Relaxed crystal structures

Al4GeTe4 (I-4), relaxed in r2SCAN+rVV10:
{"group": "I-4", "cell": {"a": 9.392, "c": 5.968}, "sites": [["Ge", "2a", 0, 0, 0], ["Al", "8g", 0.0959, 0.1874, 0.2404], ["Te", "8g", 0.189, 0.4051, 0.9925]]}

Cu3GeTe4 (I-42m), relaxed in r2SCAN+rVV10:
{"group": "I-42m", "cell": {"a": 5.907, "c": 11.812}, "sites": [["Cu", "2a", 0, 0, 0], ["Cu", "4d", 0, 0.5, 0.25], ["Ge", "2b", 0, 0, 0.5], ["Te", "8i", 0.2569, 0.2569, 0.3706]]}
